Relaxed crystal structures

Ag2W2O7 (P-1), relaxed in r2SCAN:
{"group": "P-1", "cell": {"a": 6.014, "b": 7.084, "c": 7.605, "alpha": 72.55, "beta": 85.53, "gamma": 76.52}, "sites": [["Ag", "2i", 0.2212, 0.2132, 0.2452], ["Ag", "2i", 0.2237, 0.835, 0.539], ["W", "2i", 0.2321, 0.2465, 0.7239], ["W", "2i", 0.2254, 0.7906, 0.046], ["O", "2i", 0.0733, 0.7865, 0.2954], ["O", "2i", 0.1075, 0.1426, 1.0018], ["O", "2i", 0.1654, 0.5052, 0.6983], ["O", "2i", 0.2771, 0.5361, 0.0686], ["O", "2i", 0.2987, 0.9016, 0.8046], ["O", "2i", 0.3424, 0.2271, 0.5051], ["O", "2i", 0.482, 0.816, 0.1536]]}
